Relaxed surfaces of NiTe2 (Pnnm)

Miller indices refer to the conventional cell with roughly a = 5.4 Å, b = 6.3 Å, c = 3.9 Å. A slab's termination, or an adsorbate's site, needn't be the most stable one. Unless it was free, the lattice is the bulk crystal's, which may come from another functional.

A (101) slab (10 Ni and 20 Te atoms), relaxed in r2SCAN:
30
Lattice="6.504 0 0 0 6.6367 0 0 0 28.3382" pbc="T T F"
Te 4.198 3.305 7.113
Te 5.558 6.623 7.113
Ni 6.408 2.285 8.01
Ni 3.348 5.604 8.01
Te 2.364 1.398 8.384
Te 0.888 4.716 8.384
Te 5.62 2.28 10.384
Te 4.136 5.598 10.384
Ni 3.232 1.339 10.964
Ni 0.02 4.657 10.964
Te 0.896 0.385 11.704
Te 2.356 3.704 11.704
Te 4.124 1.302 13.448
Te 5.632 4.621 13.448
Ni 0 0.321 14.169
Ni 3.252 3.639 14.169
Te 0.872 2.658 14.89
Te 2.38 5.976 14.89
Te 5.608 0.256 16.634
Te 4.148 3.575 16.634
Ni 6.484 2.621 17.374
Ni 3.272 5.939 17.374
Te 2.368 1.68 17.954
Te 0.884 4.999 17.954
Te 5.616 2.562 19.954
Te 4.14 5.881 19.954
Ni 3.156 1.675 20.328
Ni 0.096 4.993 20.328
Te 0.946 0.655 21.226
Te 2.306 3.973 21.226

A (120) slab (20 Ni and 40 Te atoms), relaxed in r2SCAN:
60
Lattice="7.8465 0 0 0 12.5268 0 0 0 28.1566" pbc="T T F"
Te 1.962 10.418 8.027
Te 1.962 7.292 8.346
Te 5.885 7.31 8.284
Te 5.885 10.46 8.347
Te 0.03 4.278 8.404
Te 3.894 4.278 8.404
Te 4.03 1.451 8.714
Te 7.74 1.451 8.714
Ni 0.005 8.913 8.72
Ni 3.918 8.913 8.72
Ni 1.962 0.161 8.988
Ni 5.885 5.089 9.928
Ni 1.962 5.091 9.97
Te 0.006 8.871 11.19
Te 3.917 8.871 11.19
Te 5.885 11.917 11.153
Ni 3.955 1.193 11.326
Ni 7.814 1.193 11.326
Te 1.962 12.014 11.326
Te 1.962 2.914 11.406
Te 5.885 2.925 11.407
Te 3.931 5.906 11.445
Te 7.839 5.906 11.445
Ni 1.962 9.702 12.631
Ni 5.885 9.752 12.66
Te 3.945 0.987 14.001
Te 7.825 0.987 14.001
Te 1.962 4.042 14.076
Te 5.885 4.05 14.09
Ni 0 5.773 14.078
Ni 3.923 5.773 14.078
Te 1.962 7.496 14.066
Te 5.885 7.504 14.081
Te 0.021 10.558 14.156
Te 3.902 10.558 14.156
Ni 1.962 1.794 15.496
Ni 5.885 1.844 15.526
Te 0.008 5.639 16.711
Te 3.916 5.639 16.711
Te 1.962 8.621 16.75
Te 5.885 8.632 16.75
Ni 0.032 10.353 16.83
Ni 3.891 10.353 16.83
Te 5.885 12.058 16.831
Te 3.929 2.675 16.967
Te 7.84 2.675 16.967
Te 1.962 12.155 17.003
Ni 1.962 6.457 18.229
Ni 5.885 6.454 18.187
Ni 5.885 11.384 19.169
Ni 3.929 2.633 19.436
Ni 7.841 2.633 19.436
Te 0.106 10.094 19.442
Te 3.817 10.094 19.442
Te 1.962 1.086 19.81
Te 5.885 4.254 19.81
Te 3.953 7.268 19.753
Te 7.817 7.268 19.753
Te 1.962 4.236 19.872
Te 5.885 1.128 20.129

A (100) slab (6 Ni and 12 Te atoms), relaxed in r2SCAN with the first 6 atoms held:
18
Lattice="3.9232 0 0 0 6.504 0 0 0 29.1172" pbc="T T F"
Ni 1.962 3.252 12.483
Te 1.962 5.621 13.685
Te 0 2.369 13.958
Ni 0 0 15.159
Te 0 4.135 16.361
Te 1.962 0.883 16.634
Te 0 2.207 8.442
Te 1.963 5.473 8.439
Ni 1.961 3.243 9.736
Ni 0 0.035 9.773
Te 1.96 1.038 11.119
Te 3.923 4.32 11.063
Ni 1.944 3.231 17.827
Te 1.902 5.62 19.053
Te 3.901 2.47 19.374
Ni 3.85 0.149 20.396
Te 0.764 4.548 21.613
Te 1.881 0.702 22.023

A (010) slab (4 Ni and 8 Te atoms), relaxed in r2SCAN:
12
Lattice="3.9232 0 0 0 5.353 0 0 0 25.7825" pbc="T T F"
Te 0 1.424 7.102
Ni 1.962 2.593 8.222
Te 0 4.161 8.711
Te 1.962 1.43 10.43
Ni 0 5.3 11.237
Te 1.962 3.826 12.127
Te 0 1.15 13.656
Ni 1.962 2.624 14.546
Te 0 4.106 15.352
Te 1.962 1.485 17.071
Ni 0 5.269 17.56
Te 1.962 4.101 18.681

A (102) slab (12 Ni and 24 Te atoms), relaxed in r2SCAN:
36
Lattice="6.504 0 0 0 11.4022 0 0 0 25.2171" pbc="T T F"
Te 5.486 10.746 7.28
Te 1.01 8.741 7.93
Te 4.178 2.634 7.996
Ni 3.237 9.889 8.041
Ni 6.318 1.387 8.622
Te 2.284 0.582 8.772
Te 5.571 5.661 8.894
Ni 3.389 4.483 9.558
Te 0.864 3.52 9.66
Te 4.147 8.779 9.969
Ni 0.061 7.752 10.203
Te 2.395 6.552 10.671
Te 5.618 0.604 10.912
Ni 3.222 10.937 11.172
Te 0.902 9.781 11.612
Te 4.156 3.752 11.837
Ni 0.049 2.717 12.131
Te 2.388 1.591 12.612
Te 5.64 6.997 12.605
Ni 3.301 5.871 13.086
Te 0.904 4.836 13.38
Te 4.154 10.209 13.605
Ni 6.474 9.052 14.046
Te 2.366 7.983 14.306
Te 5.647 2.036 14.546
Ni 3.313 0.836 15.014
Te 0.895 11.211 15.248
Te 4.116 5.068 15.557
Ni 0.137 4.105 15.659
Te 2.319 2.927 16.323
Te 5.536 8.005 16.445
Ni 3.066 7.2 16.596
Te 0.926 5.953 17.221
Ni 6.489 10.101 17.176
Te 4.262 11.249 17.287
Te 2.234 9.244 17.937

A (001) slab (16 Ni and 32 Te atoms), relaxed in r2SCAN:
48
Lattice="6.504 0 0 0 10.706 0 0 0 29.9529" pbc="T T F"
Te 2.246 4.283 7.284
Te 4.258 6.423 7.284
Ni 0 5.353 7.712
Te 0.977 1.45 9.036
Te 5.527 9.256 9.036
Te 5.557 3.62 9.083
Te 0.947 7.086 9.083
Ni 3.09 2.829 9.242
Ni 3.414 7.877 9.242
Ni 0 0 10.994
Te 4.073 1.221 11.005
Ni 0 5.353 11.037
Te 2.431 9.485 11.005
Te 2.324 4.243 11.16
Te 4.18 6.463 11.16
Te 0.856 1.451 12.983
Ni 3.209 2.68 13.008
Te 5.605 3.865 13.026
Te 0.899 6.841 13.026
Ni 3.295 8.026 13.008
Te 5.648 9.255 12.983
Ni 0 0 14.984
Te 4.13 1.207 14.959
Te 2.374 4.146 14.994
Ni 0 5.353 14.969
Te 4.13 6.56 14.994
Te 2.374 9.499 14.959
Te 0.899 1.488 16.927
Ni 3.295 2.673 16.945
Ni 3.209 8.033 16.945
Te 5.605 9.218 16.927
Te 5.648 3.902 16.97
Te 0.856 6.804 16.97
Te 4.18 1.11 18.793
Te 2.324 9.596 18.793
Ni 0 0 18.916
Te 2.431 4.132 18.948
Te 4.073 6.574 18.948
Ni 0 5.353 18.959
Ni 3.414 2.524 20.711
Ni 3.09 8.182 20.711
Te 0.947 1.733 20.87
Te 5.527 3.903 20.916
Te 0.977 6.803 20.916
Te 5.557 8.973 20.87
Ni 0 0 22.241
Te 4.258 1.07 22.669
Te 2.246 9.636 22.669

A (201) slab (10 Ni and 20 Te atoms), relaxed in r2SCAN with the first 10 atoms held:
30
Lattice="6.504 0 0 0 9.4985 0 0 0 25.2022" pbc="T T F"
Te 5.621 7.271 10.559
Te 2.369 9.045 11.439
Ni 3.252 6.594 11.552
Te 4.135 4.142 11.665
Te 0.883 5.917 12.545
Ni 0 3.465 12.657
Te 5.621 1.013 12.77
Te 2.369 2.788 13.65
Ni 3.252 0.336 13.763
Te 4.135 7.383 13.876
Te 4.456 7.044 7.225
Te 5.675 3.955 8.251
Te 1.04 8.666 8.252
Ni 0.045 6.303 8.446
Te 2.436 5.662 8.932
Te 4.405 0.896 9.094
Ni 3.382 8.065 9.306
Ni 3.442 3.299 9.446
Te 1.02 2.657 10.156
Ni 0.038 0.204 10.443
Te 0.915 9.201 14.588
Ni 0.109 6.745 14.907
Te 5.601 4.274 15.148
Ni 3.198 3.604 15.828
Te 2.467 6.029 15.851
Te 4.073 1.221 16.252
Ni 6.48 0.677 16.736
Te 0.894 2.989 16.993
Te 5.896 7.716 17.263
Te 1.8 9.014 17.968

A (231) slab (14 Ni and 28 Te atoms), relaxed in r2SCAN:
42
Lattice="9.2924 0 0 -0.2291 9.4957 0 0 0 25.5404" pbc="T T F"
Te 6.984 0.024 7.146
Te 8.448 2.385 7.498
Ni 9.179 0.17 8.5
Ni 4.891 0.459 8.478
Te 5.088 2.921 8.568
Te 0.191 7.249 8.879
Te 2.419 0.946 8.951
Te 6.951 5.838 8.99
Ni 7.507 3.371 9.747
Ni 2.982 3.274 9.915
Te 3.504 5.787 10.01
Te 8.099 0.978 10.59
Te 0.665 4.041 10.593
Te 5.344 8.957 10.575
Ni 1.232 6.54 11.225
Ni 5.875 6.507 11.237
Te 1.905 9.013 11.691
Te 6.489 4.102 11.993
Te 3.935 2.671 12.139
Te 8.229 7.187 12.266
Ni 4.458 0.22 12.77
Ni 9.105 0.22 12.77
Te 0.459 2.748 13.275
Te 4.753 7.264 13.401
Te 2.199 5.833 13.548
Te 6.783 0.922 13.849
Ni 2.813 3.428 14.303
Ni 7.456 3.395 14.316
Te 8.023 5.894 14.947
Te 3.344 0.978 14.966
Te 0.588 8.957 14.951
Te 5.184 4.148 15.53
Ni 5.705 6.661 15.625
Ni 1.181 6.564 15.793
Te 1.737 4.097 16.551
Te 6.269 8.989 16.589
Te 8.497 2.686 16.661
Ni 9.031 0.269 17.04
Te 3.6 7.014 16.972
Ni 3.797 9.476 17.063
Te 0.24 7.55 18.042
Te 1.933 0.415 18.395
